Relaxed surfaces of NiPtO3 (R3c)

Miller indices refer to the conventional cell with roughly a = 5.2 Å, c = 13.8 Å. A slab's termination, or an adsorbate's site, needn't be the most stable one. Unless it was free, the lattice is the bulk crystal's, which may come from another functional.

A (11-20) slab with H2O added as an adsorbate (2 H, 12 Ni, 37 O and 12 Pt atoms, net moment 2 μB), relaxed in r2SCAN+U with the first 20 atoms held:
63
Lattice="-4.8441 7.4609 0 -6.0461 -7.4609 0 0 0 21.3933" pbc="T T F"
O -6.583 -0.675 5.937
O -1.114 -0.614 5.952
O -4.727 -3.337 6.146
O -8.203 1.871 6.191
O -2.792 1.89 6.162
O -4.151 4.137 6.153
Ni -5.066 -1.519 6.831
Pt -2.639 0.024 6.842
Ni -4.505 5.941 6.843
Ni -5.225 -5.144 6.904
Pt -8.417 -3.713 6.893
Pt -8.031 0.027 6.868
Ni -4.62 2.331 6.903
Pt -7.804 3.744 6.892
O -8.536 -1.815 7.585
O -3.099 -1.825 7.583
O -10.02 0.408 7.573
O -4.601 0.418 7.56
O -6.791 -4.454 7.871
O -6.185 3.016 7.873
O -4.217 -4.532 8.547
O -5.846 -1.863 8.631
O -3.618 2.959 8.563
O -7.393 0.394 8.726
O -5.21 5.618 8.697
O -1.861 0.404 8.778
Pt -6.046 -7.441 9.449
Ni -7.789 -1.524 9.417
Ni -2.325 -1.475 9.413
Pt -5.483 -0.013 9.378
Pt -5.773 -3.739 9.483
Ni -7.493 2.233 9.46
Ni -2.052 2.229 9.516
Pt -5.166 3.728 9.506
O -7.652 -3.339 10.129
O -5.565 1.868 10.225
O -7.085 4.131 10.151
O -6.164 -5.568 10.255
O -3.931 -0.769 10.331
O -9.287 -0.715 10.466
O -6.543 -0.767 10.96
O -1.088 -0.729 11.025
O -4.888 -3.343 11.315
O -8.272 1.903 11.266
O -2.821 1.889 11.345
O -4.302 4.147 11.338
Ni -4.963 -1.442 11.941
Pt -8.177 -0.007 11.968
Pt -2.717 -0.001 12.026
Ni -4.777 2.218 12.037
Pt -7.763 3.751 12.013
Ni -5.435 -5.249 12.081
Pt -8.416 -3.715 12.079
Ni -4.381 6.055 12.056
O -3.103 -1.879 12.704
O -8.548 -1.835 12.795
O -9.927 0.43 12.8
O -4.562 0.4 12.783
O -6.293 3.069 12.925
O -6.863 -4.29 12.982
H -6.043 0.386 13.436
O -7.035 0.396 13.651
H -7.218 -0.363 14.226

A (11-20) slab with H2O added as an adsorbate (2 H, 12 Ni, 37 O and 12 Pt atoms, net moment 2 μB), relaxed in r2SCAN+U with the first 20 atoms held:
63
Lattice="-4.8441 7.4609 0 -6.0461 -7.4609 0 0 0 21.3933" pbc="T T F"
O -6.583 -0.675 5.937
O -1.114 -0.614 5.952
O -4.727 -3.337 6.146
O -8.203 1.871 6.191
O -2.792 1.89 6.162
O -4.151 4.137 6.153
Ni -5.066 -1.519 6.831
Pt -2.639 0.024 6.842
Ni -4.505 5.941 6.843
Ni -5.225 -5.144 6.904
Pt -8.417 -3.713 6.893
Pt -8.031 0.027 6.868
Ni -4.62 2.331 6.903
Pt -7.804 3.744 6.892
O -8.536 -1.815 7.585
O -3.099 -1.825 7.583
O -10.02 0.408 7.573
O -4.601 0.418 7.56
O -6.791 -4.454 7.871
O -6.185 3.016 7.873
O -3.603 2.94 8.549
O -4.222 -4.505 8.56
O -5.858 -1.853 8.65
O -7.387 0.413 8.734
O -5.237 5.61 8.667
O -1.901 0.394 8.761
Ni -7.79 -1.5 9.409
Ni -2.339 -1.506 9.416
Pt -5.472 0.005 9.383
Pt -0.015 0.002 9.414
Pt -5.774 -3.739 9.497
Ni -2.03 2.211 9.475
Ni -7.481 2.266 9.486
Pt -5.152 3.731 9.49
O -7.679 -3.333 10.154
O -5.54 1.877 10.22
O -7.029 4.146 10.215
O -6.143 -5.581 10.269
O -9.352 -0.791 10.347
O -3.92 -0.752 10.33
O -6.499 -0.7 11.013
O -1.038 -0.722 11.033
O -4.915 -3.28 11.304
O -8.268 1.885 11.275
O -2.76 1.918 11.308
O -4.248 4.143 11.307
Pt -8.326 -3.685 12.025
Pt -3.032 -3.717 12.008
Ni -4.928 -1.37 11.98
Pt -8.114 0.017 12.012
Pt -2.666 0.007 12.007
Ni -4.714 2.202 12
Ni -4.324 6.038 11.984
Ni -5.365 -5.239 12.17
O -8.502 -1.856 12.711
O -3.13 -1.836 12.749
O -9.89 0.348 12.757
O -4.44 0.412 12.754
O -6.934 -4.392 13.006
O -6.202 3.125 12.962
O -4.042 -4.418 13.589
H -6.59 2.635 13.701
H -4.385 -3.672 14.097

A (11-20) slab with H2O added as an adsorbate (2 H, 12 Ni, 37 O and 12 Pt atoms, net moment 2 μB), relaxed in r2SCAN+U with the first 20 atoms held:
63
Lattice="-4.8441 7.4609 0 -6.0461 -7.4609 0 0 0 21.3933" pbc="T T F"
O -6.583 -0.675 5.937
O -1.114 -0.614 5.952
O -4.727 -3.337 6.146
O -8.203 1.871 6.191
O -2.792 1.89 6.162
O -4.151 4.137 6.153
Ni -5.066 -1.519 6.831
Pt -2.639 0.024 6.842
Ni -4.505 5.941 6.843
Ni -5.225 -5.144 6.904
Pt -8.417 -3.713 6.893
Pt -8.031 0.027 6.868
Ni -4.62 2.331 6.903
Pt -7.804 3.744 6.892
O -8.536 -1.815 7.585
O -3.099 -1.825 7.583
O -10.02 0.408 7.573
O -4.601 0.418 7.56
O -6.791 -4.454 7.871
O -6.185 3.016 7.873
O -3.604 2.941 8.549
O -4.222 -4.505 8.56
O -5.859 -1.853 8.65
O -7.387 0.413 8.734
O -5.237 5.61 8.667
O -1.901 0.394 8.762
Ni -7.79 -1.5 9.408
Ni -2.34 -1.506 9.416
Pt -5.473 0.005 9.383
Pt -0.015 0.001 9.414
Pt -5.774 -3.739 9.497
Ni -2.031 2.21 9.475
Ni -7.482 2.266 9.487
Pt -5.152 3.731 9.49
O -7.679 -3.334 10.153
O -5.54 1.877 10.22
O -7.029 4.147 10.216
O -6.143 -5.582 10.269
O -9.352 -0.792 10.347
O -3.92 -0.752 10.329
O -6.499 -0.7 11.013
O -1.037 -0.722 11.034
O -4.916 -3.28 11.303
O -8.269 1.885 11.276
O -2.76 1.917 11.308
O -4.247 4.142 11.306
Pt -8.323 -3.687 12.025
Pt -3.033 -3.719 12.009
Ni -4.927 -1.369 11.978
Pt -8.114 0.016 12.01
Pt -2.665 0.006 12.008
Ni -4.712 2.2 11.999
Ni -4.323 6.036 11.984
Ni -5.363 -5.239 12.17
O -8.501 -1.858 12.711
O -3.13 -1.836 12.748
O -9.888 0.348 12.758
O -4.44 0.411 12.754
O -6.934 -4.396 13.006
O -6.204 3.12 12.959
O -4.045 -4.41 13.59
H -6.585 2.643 13.709
H -4.39 -3.664 14.098

A (11-20) slab with NH3 added as an adsorbate (3 H, 1 N, 12 Ni, 36 O and 12 Pt atoms, net moment 2.1 μB), relaxed in r2SCAN+U with the first 20 atoms held:
64
Lattice="-4.8441 7.4609 0 -6.0461 -7.4609 0 0 0 21.3933" pbc="T T F"
O -6.583 -0.675 5.937
O -1.114 -0.614 5.952
O -4.727 -3.337 6.146
O -8.203 1.871 6.191
O -2.792 1.89 6.162
O -4.151 4.137 6.153
Ni -5.066 -1.519 6.831
Pt -2.639 0.024 6.842
Ni -4.505 5.941 6.843
Ni -5.225 -5.144 6.904
Pt -8.417 -3.713 6.893
Pt -8.031 0.027 6.868
Ni -4.62 2.331 6.903
Pt -7.804 3.744 6.892
O -8.536 -1.815 7.585
O -3.099 -1.825 7.583
O -10.02 0.408 7.573
O -4.601 0.418 7.56
O -6.791 -4.454 7.871
O -6.185 3.016 7.873
O -4.211 -4.542 8.546
O -3.63 2.975 8.564
O -5.815 -1.846 8.659
O -7.356 0.391 8.742
O -1.937 0.423 8.741
O -5.26 5.608 8.657
Ni -7.785 -1.516 9.421
Ni -2.354 -1.483 9.411
Pt -5.466 0.008 9.416
Pt -0.041 0.004 9.391
Pt -5.766 -3.734 9.477
Ni -7.503 2.226 9.482
Ni -2.056 2.257 9.5
Pt -5.187 3.732 9.505
O -7.624 -3.328 10.131
O -6.17 -5.58 10.223
O -5.585 1.887 10.245
O -7.107 4.133 10.152
O -9.382 -0.78 10.34
O -3.877 -0.713 10.429
O -6.546 -0.737 10.999
O -1.112 -0.727 10.983
O -4.895 -3.314 11.311
O -8.261 1.9 11.312
O -2.889 1.921 11.299
O -4.35 4.14 11.344
Ni -5.407 -5.234 12.034
Ni -5.007 -1.418 12.01
Pt -8.16 0.008 12.017
Pt -2.768 0.019 11.984
Pt -7.795 3.764 12.014
Ni -4.37 6.053 11.954
Pt -8.457 -3.714 12.111
Ni -4.857 2.215 12.08
O -8.6 -1.86 12.744
O -3.127 -1.85 12.741
O -9.956 0.42 12.774
O -4.527 0.418 12.797
O -6.948 -4.466 12.972
O -6.331 3.096 12.969
H -0.805 0.16 13.692
N -1.755 0.547 13.668
H -1.609 1.577 13.668
H -2.296 0.238 14.47

A (11-20) slab with NH3 added as an adsorbate (3 H, 1 N, 12 Ni, 36 O and 12 Pt atoms, net moment 2.1 μB), relaxed in r2SCAN+U with the first 20 atoms held:
64
Lattice="-4.8441 7.4609 0 -6.0461 -7.4609 0 0 0 21.3933" pbc="T T F"
O -6.583 -0.675 5.937
O -1.114 -0.614 5.952
O -4.727 -3.337 6.146
O -8.203 1.871 6.191
O -2.792 1.89 6.162
O -4.151 4.137 6.153
Ni -5.066 -1.519 6.831
Pt -2.639 0.024 6.842
Ni -4.505 5.941 6.843
Ni -5.225 -5.144 6.904
Pt -8.417 -3.713 6.893
Pt -8.031 0.027 6.868
Ni -4.62 2.331 6.903
Pt -7.804 3.744 6.892
O -8.536 -1.815 7.585
O -3.099 -1.825 7.583
O -10.02 0.408 7.573
O -4.601 0.418 7.56
O -6.791 -4.454 7.871
O -6.185 3.016 7.873
O -4.212 -4.541 8.544
O -3.626 2.978 8.567
O -5.827 -1.85 8.657
O -7.368 0.389 8.737
O -5.262 5.616 8.663
O -1.922 0.424 8.756
Ni -7.787 -1.524 9.418
Ni -2.358 -1.472 9.412
Pt -5.464 0.002 9.405
Pt -0.032 0.008 9.4
Pt -5.764 -3.736 9.479
Ni -7.495 2.228 9.47
Ni -2.052 2.252 9.509
Pt -5.187 3.741 9.499
O -7.102 4.139 10.146
O -6.151 -5.582 10.229
O -7.622 -3.332 10.155
O -5.573 1.888 10.237
O -9.368 -0.779 10.337
O -3.883 -0.72 10.403
O -6.522 -0.727 11.013
O -1.077 -0.698 11.023
O -4.879 -3.308 11.307
O -8.224 1.912 11.305
O -2.885 1.909 11.304
O -4.359 4.183 11.331
Ni -5.352 -5.224 12.019
Ni -4.974 -1.416 11.989
Pt -8.126 0.009 12.012
Pt -2.744 0.029 12.012
Pt -7.762 3.775 12.015
Ni -4.346 6.079 11.975
Ni -4.833 2.217 12.066
Pt -2.457 3.746 12.07
O -3.12 -1.852 12.726
O -9.891 0.416 12.748
O -8.605 -1.842 12.75
O -4.522 0.401 12.77
O -6.884 -4.45 13.003
O -6.315 3.086 12.965
H -7.297 -5.287 13.417
N -1.812 0.637 13.68
H -0.96 0.096 13.817
H -2.442 0.385 14.44

A (11-20) slab with NH3 added as an adsorbate (3 H, 1 N, 12 Ni, 36 O and 12 Pt atoms, net moment 2 μB), relaxed in r2SCAN+U with the first 20 atoms held:
64
Lattice="-4.8441 7.4609 0 -6.0461 -7.4609 0 0 0 21.3933" pbc="T T F"
O -6.583 -0.675 5.937
O -1.114 -0.614 5.952
O -4.727 -3.337 6.146
O -8.203 1.871 6.191
O -2.792 1.89 6.162
O -4.151 4.137 6.153
Ni -5.066 -1.519 6.831
Pt -2.639 0.024 6.842
Ni -4.505 5.941 6.843
Ni -5.225 -5.144 6.904
Pt -8.417 -3.713 6.893
Pt -8.031 0.027 6.868
Ni -4.62 2.331 6.903
Pt -7.804 3.744 6.892
O -8.536 -1.815 7.585
O -3.099 -1.825 7.583
O -10.02 0.408 7.573
O -4.601 0.418 7.56
O -6.791 -4.454 7.871
O -6.185 3.016 7.873
O -4.211 -4.526 8.547
O -3.618 2.969 8.558
O -5.841 -1.852 8.655
O -7.383 0.395 8.738
O -5.255 5.609 8.667
O -1.911 0.408 8.76
Ni -7.784 -1.512 9.416
Ni -2.362 -1.48 9.411
Pt -5.469 -0.004 9.406
Pt -0.018 -0.004 9.403
Pt -5.755 -3.733 9.492
Ni -7.491 2.231 9.476
Ni -2.033 2.237 9.481
Pt -5.17 3.733 9.502
O -7.643 -3.327 10.141
O -6.137 -5.585 10.229
O -5.552 1.879 10.243
O -7.086 4.137 10.152
O -9.354 -0.787 10.348
O -3.943 -0.788 10.364
O -6.491 -0.707 11.029
O -1.041 -0.721 11.02
O -4.87 -3.335 11.326
O -8.243 1.927 11.302
O -2.799 1.9 11.292
O -4.295 4.156 11.327
Ni -5.401 -5.261 12.048
Pt -8.393 -3.72 12.047
Pt -8.114 0.028 11.995
Pt -2.66 0.019 11.992
Pt -7.731 3.78 12.02
Ni -4.315 6.064 12
Ni -4.973 -1.406 12.125
Ni -4.752 2.232 12.054
O -3.006 -1.852 12.72
O -8.529 -1.838 12.748
O -9.89 0.41 12.753
O -4.391 0.455 12.781
O -6.294 3.054 12.945
O -6.878 -4.393 12.963
H -6.166 -2.868 13.869
N -5.813 -1.907 13.9
H -6.607 -1.322 14.136
H -5.121 -1.817 14.633

A (11-20) slab with NH3 added as an adsorbate (3 H, 1 N, 12 Ni, 36 O and 12 Pt atoms, net moment 2 μB), relaxed in r2SCAN+U with the first 20 atoms held:
64
Lattice="-4.8441 7.4609 0 -6.0461 -7.4609 0 0 0 21.3933" pbc="T T F"
O -6.583 -0.675 5.937
O -1.114 -0.614 5.952
O -4.727 -3.337 6.146
O -8.203 1.871 6.191
O -2.792 1.89 6.162
O -4.151 4.137 6.153
Ni -5.066 -1.519 6.831
Pt -2.639 0.024 6.842
Ni -4.505 5.941 6.843
Ni -5.225 -5.144 6.904
Pt -8.417 -3.713 6.893
Pt -8.031 0.027 6.868
Ni -4.62 2.331 6.903
Pt -7.804 3.744 6.892
O -8.536 -1.815 7.585
O -3.099 -1.825 7.583
O -10.02 0.408 7.573
O -4.601 0.418 7.56
O -6.791 -4.454 7.871
O -6.185 3.016 7.873
O -4.214 -4.513 8.553
O -5.853 -1.85 8.645
O -3.618 2.953 8.554
O -7.386 0.411 8.736
O -5.245 5.6 8.674
O -1.913 0.389 8.756
Ni -7.793 -1.506 9.413
Ni -2.347 -1.515 9.42
Pt -5.475 0.003 9.385
Pt -0.019 -0.01 9.403
Pt -5.773 -3.729 9.482
Ni -2.047 2.227 9.481
Ni -7.493 2.254 9.49
Pt -5.162 3.725 9.506
O -7.664 -3.325 10.136
O -6.164 -5.587 10.206
O -5.55 1.872 10.229
O -7.064 4.118 10.24
O -3.925 -0.764 10.328
O -9.351 -0.775 10.355
O -6.5 -0.712 11.01
O -1.031 -0.718 11.037
O -4.914 -3.297 11.329
O -8.288 1.907 11.298
O -2.771 1.916 11.311
O -4.257 4.155 11.329
Ni -5.463 -5.322 12.012
Ni -4.93 -1.371 11.97
Pt -8.11 0.019 12.017
Pt -2.657 0.026 11.991
Ni -4.754 2.247 12.023
Ni -4.297 6.05 12.007
Pt -8.336 -3.702 12.056
Pt -7.834 3.744 12.055
O -3.099 -1.819 12.739
O -4.428 0.433 12.727
O -8.491 -1.835 12.765
O -9.888 0.391 12.792
O -6.24 3.064 12.89
O -6.82 -4.337 13
N -3.849 -4.051 13.933
H -4.862 -3.892 13.951
H -8.483 2.477 14.285
H -3.4 -3.35 14.519

A (11-20) slab with NH3 added as an adsorbate (3 H, 1 N, 12 Ni, 36 O and 12 Pt atoms, net moment 2.1 μB), relaxed in r2SCAN+U with the first 20 atoms held:
64
Lattice="-4.8441 7.4609 0 -6.0461 -7.4609 0 0 0 21.3933" pbc="T T F"
O -6.583 -0.675 5.937
O -1.114 -0.614 5.952
O -4.727 -3.337 6.146
O -8.203 1.871 6.191
O -2.792 1.89 6.162
O -4.151 4.137 6.153
Ni -5.066 -1.519 6.831
Pt -2.639 0.024 6.842
Ni -4.505 5.941 6.843
Ni -5.225 -5.144 6.904
Pt -8.417 -3.713 6.893
Pt -8.031 0.027 6.868
Ni -4.62 2.331 6.903
Pt -7.804 3.744 6.892
O -8.536 -1.815 7.585
O -3.099 -1.825 7.583
O -10.02 0.408 7.573
O -4.601 0.418 7.56
O -6.791 -4.454 7.871
O -6.185 3.016 7.873
O -4.211 -4.542 8.546
O -3.63 2.975 8.564
O -5.816 -1.846 8.659
O -7.357 0.391 8.741
O -1.938 0.423 8.742
O -5.259 5.608 8.659
Ni -7.786 -1.514 9.421
Ni -2.355 -1.482 9.412
Pt -5.466 0.008 9.415
Pt -0.04 0.003 9.391
Pt -5.767 -3.734 9.477
Ni -7.503 2.225 9.48
Ni -2.056 2.257 9.501
Pt -5.187 3.731 9.506
O -7.625 -3.328 10.13
O -6.17 -5.58 10.222
O -5.585 1.887 10.245
O -7.106 4.131 10.153
O -9.38 -0.777 10.341
O -3.878 -0.71 10.431
O -6.548 -0.736 10.998
O -1.112 -0.729 10.981
O -4.893 -3.313 11.313
O -8.263 1.899 11.308
O -2.884 1.919 11.303
O -4.347 4.136 11.344
Ni -5.41 -5.234 12.033
Ni -5.008 -1.414 12.011
Pt -8.159 0.01 12.016
Pt -2.765 0.016 11.983
Pt -7.794 3.762 12.012
Ni -4.368 6.052 11.955
Pt -8.454 -3.712 12.11
Ni -4.853 2.212 12.079
O -8.597 -1.856 12.745
O -3.125 -1.852 12.736
O -9.959 0.425 12.778
O -4.524 0.417 12.8
O -6.944 -4.452 12.968
O -6.333 3.088 12.964
H -0.746 0.214 13.607
N -1.731 0.51 13.664
H -1.681 1.536 13.752
H -2.196 0.089 14.463

A (11-20) slab (12 Ni, 36 O and 12 Pt atoms, net moment 2 μB), relaxed in r2SCAN+U with the first 20 atoms held:
60
Lattice="-4.8441 7.4609 0 -6.0461 -7.4609 0 0 0 21.3933" pbc="T T F"
O -6.583 -0.675 5.937
O -1.114 -0.614 5.952
O -4.727 -3.337 6.146
O -8.203 1.871 6.191
O -2.792 1.89 6.162
O -4.151 4.137 6.153
Ni -5.066 -1.519 6.831
Pt -2.639 0.024 6.842
Ni -4.505 5.941 6.843
Ni -5.225 -5.144 6.904
Pt -8.417 -3.713 6.893
Pt -8.031 0.027 6.868
Ni -4.62 2.331 6.903
Pt -7.804 3.744 6.892
O -8.536 -1.815 7.585
O -3.099 -1.825 7.583
O -10.02 0.408 7.573
O -4.601 0.418 7.56
O -6.791 -4.454 7.871
O -6.185 3.016 7.873
O -4.214 -4.527 8.548
O -5.847 -1.852 8.647
O -3.617 2.964 8.563
O -7.387 0.398 8.737
O -5.248 5.61 8.672
O -1.908 0.411 8.764
Ni -7.791 -1.516 9.414
Ni -2.344 -1.481 9.405
Pt -5.475 -0.002 9.393
Pt -0.016 0.002 9.409
Pt -5.765 -3.733 9.487
Ni -7.495 2.235 9.477
Ni -2.042 2.235 9.501
Pt -5.169 3.73 9.507
O -7.646 -3.33 10.139
O -6.141 -5.579 10.237
O -5.553 1.876 10.24
O -7.085 4.137 10.156
O -9.352 -0.784 10.349
O -3.925 -0.769 10.335
O -6.499 -0.721 11.018
O -1.04 -0.715 11.028
O -4.877 -3.314 11.32
O -8.234 1.92 11.307
O -2.8 1.908 11.325
O -4.302 4.148 11.341
Ni -4.932 -1.405 11.987
Pt -8.113 0.023 12.008
Pt -2.67 0.016 12.005
Pt -7.737 3.765 12.025
Ni -4.317 6.063 11.999
Ni -5.402 -5.24 12.059
Pt -8.388 -3.705 12.064
Ni -4.774 2.209 12.064
O -3.071 -1.855 12.704
O -8.536 -1.835 12.742
O -9.888 0.415 12.746
O -4.444 0.396 12.751
O -6.855 -4.335 12.949
O -6.287 3.061 12.952
